Relaxed structures: I4/mmm In(001) on P63/mmc ZrNi3(10-11)

6 cells of In(001) on 2 of ZrNi3(10-11), with [010] along [11-2-3]; the film is strained by +4.2% and −4.3% in the plane and +0.2% along its normal. The learned potential PET-MAD placed the film on the substrate, for up to three pairs of terminations. DFT then relaxed up to 6 Å on each side of the interface, with the rest of the substrate held and the rest of the film rigid, and the same atoms of each slab alone.

The interface (In30Ni48Zr16), relaxed in r2SCAN+rVV10:
94
Lattice="-2.6241 6.2318 0 -7.8724 -6.2318 0 0 0 35.84" pbc="T T F"
Zr -7.871 -4.217 6.791
Zr -5.247 2.015 6.791
Ni -5.246 -4.003 6.947
Ni -2.622 2.229 6.947
Zr -7.871 -0.38 7.204
Zr -2.623 -0.38 7.204
Ni -5.246 -0.508 7.36
Ni -2.622 5.723 7.36
Ni -9.209 -2.448 8.191
Ni -6.534 -2.448 8.191
Ni -3.961 -2.448 8.191
Ni -3.91 3.783 8.191
Ni -6.484 -4.972 8.819
Ni -6.636 1.259 8.819
Ni -3.86 1.26 8.819
Ni -1.387 1.26 8.819
Ni -7.872 -0.702 9.835
Ni -2.623 -0.702 9.835
Zr -5.248 -0.803 9.859
Zr -2.624 5.429 9.859
Ni -5.247 -3.424 10.267
Zr -7.871 -3.333 10.347
Ni -2.623 2.808 10.267
Zr -5.247 2.899 10.347
Ni -9.089 0.839 11.331
Ni -6.655 0.84 11.33
Ni -3.841 0.839 11.331
Ni -1.407 0.84 11.33
Ni -9.097 -1.643 11.922
Ni -6.648 -1.643 11.922
Ni -3.848 -1.643 11.922
Ni -4.024 4.589 11.922
Zr -5.248 -3.691 12.924
Zr -2.624 2.541 12.924
Ni -7.874 -3.606 12.997
Ni -5.247 2.636 12.986
Ni -7.875 -0.103 13.361
Ni -2.622 -0.098 13.358
Zr -5.248 -0.013 13.434
Zr -2.625 6.219 13.464
Ni -3.861 -2.062 14.448
Ni -9.119 -2.073 14.462
Ni -6.636 -2.074 14.455
Ni -4.004 4.169 14.455
Ni -6.656 -4.54 15.045
Ni -6.468 1.701 14.999
Ni -4.025 1.708 15.01
Ni -1.225 1.703 15.048
Zr -7.888 -0.348 15.99
Ni -5.239 -0.324 16.032
Zr -2.603 -0.322 15.992
Ni -2.628 5.929 16.132
Ni -5.248 3.271 16.442
Ni -7.88 -2.991 16.469
Zr -5.257 -2.946 16.619
Zr -2.632 3.314 16.647
Ni -6.425 1.26 17.423
Ni -4.057 1.273 17.458
Ni -6.649 -5.003 17.577
Ni -1.23 1.268 17.593
Ni -3.96 -1.201 18.013
Ni -6.488 -1.131 18.039
Ni -9.191 -1.203 18.161
Ni -3.945 5.038 18.165
In -5.349 2.977 19.049
In -7.707 -3.101 19.06
In -2.968 0.549 19.62
In -7.497 0.729 19.61
In -7.869 -5.897 19.897
In -2.621 3.628 20.149
In -5.222 -1.75 20.225
In -8.223 -0.985 21.919
In -5.357 3.694 22.002
In -6.243 -3.876 22.067
In -4.903 0.515 22.106
In -1.626 1.54 22.191
In -8.538 -2.68 24.398
In -5.476 -1.642 24.398
In -2.415 -0.603 24.398
In -9.85 0.436 24.398
In -6.788 1.474 24.398
In -3.727 2.513 24.398
In -6.351 -3.726 26.733
In -7.663 -0.61 26.733
In -4.601 0.429 26.733
In -1.54 1.467 26.733
In -5.913 3.545 26.733
In -2.852 4.583 26.733
In -8.539 -2.682 29.101
In -5.477 -1.643 29.101
In -2.416 -0.605 29.101
In -9.851 0.434 29.101
In -6.789 1.473 29.101
In -3.728 2.511 29.101

The strained slab of I4/mmm In(001) alone (In30), relaxed in r2SCAN+rVV10:
30
Lattice="-2.6241 6.2318 0 -7.8724 -6.2318 0 0 0 23.04" pbc="T T F"
In -8.542 -2.654 6.701
In -5.48 -1.615 6.701
In -2.419 -0.576 6.701
In -9.854 0.462 6.701
In -6.792 1.501 6.701
In -3.731 2.54 6.701
In -6.353 -3.693 9.091
In -7.665 -0.577 9.091
In -4.603 0.461 9.091
In -1.542 1.5 9.091
In -5.915 3.577 9.091
In -2.854 4.616 9.091
In -8.54 -2.655 11.521
In -5.478 -1.616 11.521
In -2.417 -0.578 11.521
In -9.852 0.461 11.521
In -6.79 1.5 11.521
In -3.729 2.538 11.521
In -6.353 -3.7 13.856
In -7.665 -0.584 13.856
In -4.603 0.454 13.856
In -1.542 1.493 13.856
In -5.915 3.57 13.856
In -2.854 4.609 13.856
In -8.541 -2.657 16.224
In -5.479 -1.618 16.224
In -2.418 -0.579 16.224
In -9.853 0.459 16.224
In -6.791 1.498 16.224
In -3.73 2.537 16.224

The interface (In30Ni48Zr16), relaxed in r2SCAN+rVV10:
94
Lattice="-2.6241 6.2318 0 -7.8724 -6.2318 0 0 0 35.84" pbc="T T F"
Ni -6.495 -5.046 6.506
Ni -6.618 1.186 6.507
Ni -3.871 1.185 6.506
Ni -1.37 1.186 6.507
Zr -5.246 -0.864 7.364
Zr -2.622 5.368 7.364
Ni -7.87 -0.619 7.55
Ni -2.622 -0.619 7.55
Zr -7.871 -3.287 7.781
Zr -5.247 2.945 7.781
Ni -5.247 -3.438 7.886
Ni -2.623 2.794 7.886
Ni -9.162 0.873 8.924
Ni -6.58 0.874 8.924
Ni -3.913 0.873 8.924
Ni -1.332 0.874 8.924
Ni -9.105 -1.651 9.447
Ni -6.637 -1.651 9.447
Ni -3.857 -1.651 9.447
Ni -4.013 4.581 9.447
Zr -5.247 -3.695 10.48
Ni -7.872 -3.613 10.493
Zr -2.623 2.537 10.48
Ni -5.248 2.619 10.493
Ni -7.871 -0.106 10.9
Ni -2.623 -0.106 10.9
Zr -5.247 -0.029 10.988
Zr -2.623 6.203 10.988
Ni -9.097 -2.07 11.971
Ni -6.648 -2.07 11.971
Ni -3.848 -2.07 11.971
Ni -4.024 4.162 11.971
Ni -6.648 -4.56 12.559
Ni -6.472 1.672 12.559
Ni -4.024 1.672 12.559
Ni -1.224 1.672 12.559
Zr -7.869 -0.369 13.552
Zr -2.622 -0.37 13.552
Ni -5.245 -0.279 13.649
Ni -2.621 5.952 13.648
Ni -7.87 -3.019 14.052
Zr -5.246 -2.933 14.054
Ni -5.245 3.211 14.056
Zr -2.621 3.298 14.051
Ni -6.623 -4.973 15.098
Ni -6.487 1.26 15.101
Ni -3.999 1.256 15.104
Ni -1.239 1.257 15.1
Ni -9.204 -1.288 15.623
Ni -6.529 -1.284 15.622
Ni -3.957 -1.291 15.629
Ni -3.903 4.941 15.617
Ni -5.241 -3.221 16.662
Ni -2.615 3.003 16.654
Zr -7.866 -3.348 16.778
Zr -5.243 2.882 16.791
Ni -7.865 -6.02 16.929
Ni -5.243 0.213 16.939
Zr -7.862 0.42 17.231
Zr -2.616 0.388 17.221
Ni -9.271 -1.601 18.117
Ni -6.461 -1.604 18.101
Ni -4.043 -1.613 18.127
Ni -3.821 4.622 18.098
In -7.79 -5.631 19.416
In -5.281 -3.549 19.43
In -5.232 0.514 19.446
In -2.597 2.638 19.362
In -2.581 -1.648 20.206
In -7.832 -1.453 20.228
In -1.571 0.867 21.878
In -2.467 4.532 21.867
In -7.1 0.777 21.994
In -4.33 1.97 21.991
In -6.949 -3.558 22.1
In -4.347 -1.754 22.503
In -8.274 -4.92 24.69
In -5.212 -3.882 24.69
In -9.586 -1.805 24.69
In -6.524 -0.766 24.69
In -3.463 0.273 24.69
In -4.775 3.389 24.69
In -7.399 -2.85 27.025
In -4.337 -1.811 27.025
In -1.276 -0.773 27.025
In -8.711 0.266 27.025
In -5.649 1.305 27.025
In -2.588 2.343 27.025
In -8.275 -4.922 29.393
In -5.213 -3.883 29.393
In -9.587 -1.806 29.393
In -6.525 -0.767 29.393
In -3.464 0.271 29.393
In -4.776 3.387 29.393

The interface (In30Ni48Zr16), relaxed in r2SCAN+rVV10:
94
Lattice="-2.6241 6.2318 0 -7.8724 -6.2318 0 0 0 35.84" pbc="T T F"
Ni -9.131 -2.528 6.612
Ni -6.613 -2.528 6.612
Ni -3.882 -2.528 6.612
Ni -3.989 3.703 6.612
Ni -6.467 -4.962 7.085
Ni -6.652 1.271 7.084
Ni -3.843 1.27 7.085
Ni -1.403 1.271 7.084
Zr -5.246 -0.799 7.957
Ni -7.872 -0.729 7.993
Ni -2.623 -0.729 7.993
Zr -2.622 5.433 7.957
Ni -5.249 -3.423 8.499
Ni -2.625 2.808 8.499
Zr -7.873 -3.398 8.598
Zr -5.249 2.834 8.598
Ni -9.081 0.792 9.543
Ni -6.664 0.793 9.542
Ni -3.833 0.792 9.543
Ni -1.416 0.793 9.542
Ni -9.104 -1.641 10.12
Ni -6.641 -1.641 10.12
Ni -3.855 -1.641 10.12
Ni -4.017 4.591 10.12
Zr -5.248 -3.7 11.116
Zr -2.624 2.532 11.116
Ni -7.873 -3.609 11.227
Ni -5.249 2.623 11.227
Ni -7.872 -0.096 11.57
Ni -2.624 -0.096 11.57
Zr -5.248 -0.022 11.639
Zr -2.624 6.209 11.639
Ni -9.097 -2.07 12.641
Ni -6.648 -2.07 12.641
Ni -3.848 -2.07 12.641
Ni -4.024 4.162 12.641
Ni -6.643 -4.549 13.241
Ni -4.041 1.681 13.245
Ni -1.214 1.678 13.235
Ni -6.476 1.685 13.251
Zr -7.86 -0.368 14.22
Zr -2.64 -0.361 14.216
Ni -5.258 -0.271 14.322
Ni -2.619 5.945 14.288
Ni -7.868 -3.009 14.727
Zr -5.249 -2.921 14.726
Ni -5.257 3.229 14.732
Zr -2.63 3.289 14.684
Ni -1.227 1.259 15.747
Ni -6.631 -4.982 15.761
Ni -6.491 1.271 15.805
Ni -4.041 1.274 15.793
Ni -9.247 -1.291 16.31
Ni -3.872 4.976 16.286
Ni -6.481 -1.235 16.387
Ni -4.028 -1.209 16.362
Ni -2.643 2.904 17.24
Ni -5.221 -3.344 17.304
Zr -7.858 -3.312 17.378
Zr -5.237 3.067 17.424
Ni -7.885 -5.942 17.644
Zr -7.944 0.286 17.842
Zr -2.588 0.34 17.811
Ni -5.253 0.467 17.785
In -5.726 -1.611 19.169
In -2.083 4.472 19.186
In -6.867 2.032 19.893
In -8.097 -4.993 20.008
In -3.763 1.961 20.023
In -2.626 -1.466 20.282
In -8.31 -0.03 21.614
In -7.064 -2.87 21.813
In -5.028 -0.343 22.069
In -2.798 4.123 22.224
In -1.927 0.862 22.372
In -6.068 2.874 22.564
In -8.781 -3.316 24.615
In -5.72 -2.278 24.615
In -2.658 -1.239 24.615
In -10.093 -0.201 24.615
In -7.032 0.838 24.615
In -3.97 1.877 24.615
In -6.594 -4.362 26.95
In -7.906 -1.246 26.95
In -4.845 -0.207 26.95
In -1.783 0.831 26.95
In -6.157 2.909 26.95
In -3.095 3.947 26.95
In -8.782 -3.318 29.318
In -5.721 -2.279 29.318
In -2.659 -1.241 29.318
In -10.094 -0.202 29.318
In -7.033 0.837 29.318
In -3.971 1.875 29.318
